Relaxed structures from a DFT study of these cases:
- Mo in place of one Ta atom 0.8 Å below the Si-terminated TaSi2(10-12) surface
- Mo in place of one Ta atom 1.2 Å below the Si-terminated TaSi2(10-12) surface
- Mo in place of one Ta atom 3.3 Å below the Si-terminated TaSi2(10-12) surface
- Mo in place of one Ta atom 4.2 Å below the Si-terminated TaSi2(10-12) surface

They can include metastable forms, forms that only their symmetry keeps from distorting, and reference structures, such as a clean host or a free molecule. Many lattices were held, and may come from another functional. Learned potentials proposed many of the starting structures, and made any amorphous part.

A slab (1 Mo, 52 Si and 23 Ta atoms), relaxed in rev-vdW-DF2 with the first 24 atoms held:
76
Lattice="9.6002 0 0 0 10.607 0 0 0 23.9" pbc="T T F"
Si 1.147 6.573 5.538
Si 5.947 6.573 5.538
Si 3.547 10.157 5.5
Si 8.347 10.157 5.5
Si 2.4 2.47 5.988
Si 7.2 2.47 5.988
Si 3.654 5.536 6.361
Si 8.454 5.536 6.361
Ta 1.2 9.047 6.38
Ta 6 9.047 6.38
Ta 0 1.433 6.81
Ta 4.8 1.433 6.81
Ta 1.2 4.425 7.24
Ta 6 4.425 7.24
Si 3.654 7.937 7.259
Si 8.454 7.937 7.259
Si 2.4 0.395 7.632
Si 7.2 0.395 7.632
Si 3.547 3.315 8.12
Si 8.347 3.315 8.12
Si 1.147 6.899 8.082
Si 5.947 6.899 8.082
Si 0 9.819 8.569
Si 4.8 9.819 8.569
Si 1.252 2.263 8.933
Si 6.049 2.263 8.935
Ta 3.593 5.784 8.978
Ta 8.392 5.784 8.978
Ta 2.387 8.772 9.41
Ta 7.186 8.772 9.411
Ta 3.59 1.159 9.833
Ta 8.39 1.159 9.832
Si 1.249 4.667 9.823
Si 6.042 4.667 9.826
Si 4.786 7.754 10.214
Si 9.591 7.752 10.212
Si 1.131 0.053 10.724
Si 5.928 0.055 10.726
Si 3.548 3.647 10.698
Si 8.35 3.646 10.695
Si 2.38 6.57 11.15
Si 7.171 6.567 11.143
Ta 1.198 2.538 11.559
Ta 6.008 2.542 11.565
Si 3.642 9.636 11.558
Si 8.442 9.636 11.552
Ta 0.003 5.569 11.944
Ta 4.796 5.562 11.966
Si 3.66 1.436 12.438
Si 8.461 1.429 12.435
Ta 1.166 8.512 12.414
Ta 5.972 8.516 12.407
Si 2.375 4.514 12.791
Si 7.184 4.528 12.784
Si 8.31 7.396 13.245
Si 3.517 7.411 13.283
Si 5.961 0.344 13.362
Si 1.159 0.355 13.354
Si 4.791 3.276 13.821
Si 9.573 3.281 13.815
Ta 3.562 9.87 14.138
Ta 8.365 9.855 14.13
Si 1.179 6.43 14.276
Si 5.988 6.428 14.277
Ta 2.376 2.313 14.491
Ta 7.189 2.296 14.494
Mo 8.41 5.274 14.813
Ta 3.603 5.261 14.929
Si 1.195 8.915 15.075
Si 6.01 8.899 15.059
Si 0.053 1.261 15.344
Si 4.85 1.259 15.353
Si 8.763 7.616 15.63
Si 1.148 4.393 15.667
Si 6.026 4.376 15.677
Si 3.911 7.69 15.687

A slab (1 Mo, 52 Si and 23 Ta atoms), relaxed in rev-vdW-DF2 with the first 24 atoms held:
76
Lattice="9.6002 0 0 0 10.607 0 0 0 23.9" pbc="T T F"
Si 1.147 6.573 5.538
Si 5.947 6.573 5.538
Si 3.547 10.157 5.5
Si 8.347 10.157 5.5
Si 2.4 2.47 5.988
Si 7.2 2.47 5.988
Si 3.654 5.536 6.361
Si 8.454 5.536 6.361
Ta 1.2 9.047 6.38
Ta 6 9.047 6.38
Ta 0 1.433 6.81
Ta 4.8 1.433 6.81
Ta 1.2 4.425 7.24
Ta 6 4.425 7.24
Si 3.654 7.937 7.259
Si 8.454 7.937 7.259
Si 2.4 0.395 7.632
Si 7.2 0.395 7.632
Si 3.547 3.315 8.12
Si 8.347 3.315 8.12
Si 1.147 6.899 8.082
Si 5.947 6.899 8.082
Si 0 9.819 8.569
Si 4.8 9.819 8.569
Si 1.252 2.263 8.933
Si 6.052 2.265 8.925
Ta 3.587 5.787 8.979
Ta 8.389 5.785 8.978
Ta 2.388 8.769 9.414
Ta 7.189 8.769 9.414
Ta 3.594 1.162 9.832
Ta 8.39 1.159 9.833
Si 1.242 4.67 9.829
Si 6.043 4.67 9.825
Si 4.788 7.749 10.216
Si 9.59 7.751 10.217
Si 1.132 0.056 10.729
Si 5.933 0.053 10.721
Si 8.353 3.647 10.696
Si 3.543 3.651 10.696
Si 2.381 6.566 11.156
Si 7.184 6.568 11.155
Ta 5.997 2.539 11.535
Ta 1.201 2.542 11.56
Si 3.646 9.634 11.557
Si 8.447 9.633 11.558
Ta 0.003 5.56 11.976
Ta 4.808 5.56 11.974
Si 3.663 1.428 12.436
Si 8.47 1.427 12.439
Ta 1.176 8.518 12.409
Ta 5.974 8.511 12.406
Si 2.378 4.516 12.794
Si 7.187 4.491 12.796
Si 5.98 0.362 13.345
Si 3.523 7.413 13.279
Si 8.326 7.412 13.282
Si 1.162 0.352 13.374
Si 4.795 3.281 13.774
Si 9.573 3.281 13.801
Ta 3.582 9.876 14.133
Ta 8.368 9.874 14.137
Si 1.187 6.433 14.312
Si 5.989 6.443 14.317
Mo 7.165 2.312 14.386
Ta 2.387 2.306 14.498
Ta 3.61 5.244 14.914
Ta 8.405 5.261 14.927
Si 1.213 8.903 15.055
Si 6.004 8.919 15.053
Si 4.884 1.308 15.316
Si 9.593 1.285 15.338
Si 6.013 4.315 15.667
Si 1.175 4.353 15.714
Si 3.911 7.67 15.682
Si 8.703 7.69 15.681

A slab (1 Mo, 52 Si and 23 Ta atoms), relaxed in rev-vdW-DF2 with the first 24 atoms held:
76
Lattice="9.6002 0 0 0 10.607 0 0 0 23.9" pbc="T T F"
Si 1.147 6.573 5.538
Si 5.947 6.573 5.538
Si 3.547 10.157 5.5
Si 8.347 10.157 5.5
Si 2.4 2.47 5.988
Si 7.2 2.47 5.988
Si 3.654 5.536 6.361
Si 8.454 5.536 6.361
Ta 1.2 9.047 6.38
Ta 6 9.047 6.38
Ta 0 1.433 6.81
Ta 4.8 1.433 6.81
Ta 1.2 4.425 7.24
Ta 6 4.425 7.24
Si 3.654 7.937 7.259
Si 8.454 7.937 7.259
Si 2.4 0.395 7.632
Si 7.2 0.395 7.632
Si 3.547 3.315 8.12
Si 8.347 3.315 8.12
Si 1.147 6.899 8.082
Si 5.947 6.899 8.082
Si 0 9.819 8.569
Si 4.8 9.819 8.569
Si 1.249 2.261 8.931
Si 6.051 2.266 8.93
Ta 3.592 5.787 8.98
Ta 8.384 5.787 8.981
Ta 2.394 8.765 9.418
Ta 7.187 8.774 9.394
Ta 3.588 1.157 9.831
Ta 8.389 1.157 9.832
Si 1.242 4.668 9.83
Si 6.043 4.668 9.828
Si 4.802 7.761 10.22
Si 9.582 7.754 10.215
Si 5.937 0.043 10.725
Si 1.129 0.051 10.721
Si 3.545 3.646 10.693
Si 8.351 3.653 10.694
Si 2.384 6.569 11.154
Si 7.159 6.584 11.163
Ta 1.204 2.536 11.552
Ta 6.008 2.529 11.552
Si 3.651 9.628 11.555
Si 8.432 9.63 11.556
Ta 4.797 5.543 11.973
Ta 9.59 5.578 11.971
Si 3.671 1.428 12.43
Si 8.466 1.432 12.43
Ta 1.172 8.517 12.398
Mo 5.967 8.527 12.362
Si 2.376 4.509 12.786
Si 7.183 4.519 12.778
Si 5.972 0.324 13.342
Si 3.537 7.416 13.263
Si 8.296 7.426 13.266
Si 1.168 0.351 13.355
Si 4.798 3.271 13.796
Si 9.597 3.269 13.81
Ta 3.569 9.87 14.127
Ta 8.382 9.872 14.139
Si 1.182 6.44 14.303
Si 5.982 6.428 14.291
Ta 2.397 2.301 14.487
Ta 7.194 2.302 14.488
Ta 3.607 5.257 14.907
Ta 8.396 5.253 14.911
Si 1.192 8.893 15.04
Si 6.001 8.892 14.959
Si 0.059 1.26 15.346
Si 4.87 1.259 15.328
Si 5.979 4.347 15.698
Si 1.178 4.355 15.696
Si 3.893 7.684 15.669
Si 8.664 7.683 15.673

A slab (1 Mo, 52 Si and 23 Ta atoms), relaxed in rev-vdW-DF2 with the first 24 atoms held:
76
Lattice="9.6002 0 0 0 10.607 0 0 0 23.9" pbc="T T F"
Si 1.147 6.573 5.538
Si 5.947 6.573 5.538
Si 3.547 10.157 5.5
Si 8.347 10.157 5.5
Si 2.4 2.47 5.988
Si 7.2 2.47 5.988
Si 3.654 5.536 6.361
Si 8.454 5.536 6.361
Ta 1.2 9.047 6.38
Ta 6 9.047 6.38
Ta 0 1.433 6.81
Ta 4.8 1.433 6.81
Ta 1.2 4.425 7.24
Ta 6 4.425 7.24
Si 3.654 7.937 7.259
Si 8.454 7.937 7.259
Si 2.4 0.395 7.632
Si 7.2 0.395 7.632
Si 3.547 3.315 8.12
Si 8.347 3.315 8.12
Si 1.147 6.899 8.082
Si 5.947 6.899 8.082
Si 0 9.819 8.569
Si 4.8 9.819 8.569
Si 1.254 2.264 8.927
Si 6.063 2.266 8.945
Ta 3.591 5.784 8.978
Ta 8.387 5.785 8.979
Ta 2.389 8.775 9.408
Ta 7.185 8.776 9.41
Ta 3.588 1.159 9.822
Ta 8.403 1.166 9.817
Si 1.242 4.671 9.823
Si 6.038 4.671 9.831
Si 4.787 7.758 10.213
Si 9.587 7.754 10.21
Si 1.133 0.057 10.715
Si 5.931 0.09 10.732
Si 3.57 3.643 10.698
Si 8.343 3.638 10.69
Si 2.379 6.572 11.149
Si 7.178 6.57 11.15
Ta 1.205 2.543 11.542
Mo 6 2.549 11.537
Si 3.65 9.641 11.547
Si 8.445 9.642 11.543
Ta 4.8 5.578 11.967
Ta 9.593 5.554 11.965
Si 3.678 1.44 12.414
Si 8.455 1.441 12.423
Ta 1.17 8.521 12.398
Ta 5.975 8.53 12.397
Si 2.385 4.518 12.773
Si 7.163 4.496 12.765
Si 1.167 0.362 13.345
Si 5.969 0.364 13.343
Si 3.514 7.418 13.274
Si 8.316 7.413 13.267
Si 4.813 3.276 13.762
Si 9.599 3.279 13.79
Ta 3.574 9.878 14.119
Ta 8.373 9.876 14.114
Si 1.182 6.435 14.297
Si 5.985 6.442 14.304
Ta 2.406 2.314 14.469
Ta 7.205 2.302 14.5
Ta 3.605 5.252 14.902
Ta 8.398 5.252 14.899
Si 1.199 8.918 15.04
Si 6.003 8.921 15.048
Si 0.061 1.283 15.337
Si 4.858 1.287 15.324
Si 5.97 4.337 15.675
Si 1.179 4.356 15.691
Si 3.903 7.679 15.67
Si 8.685 7.681 15.664
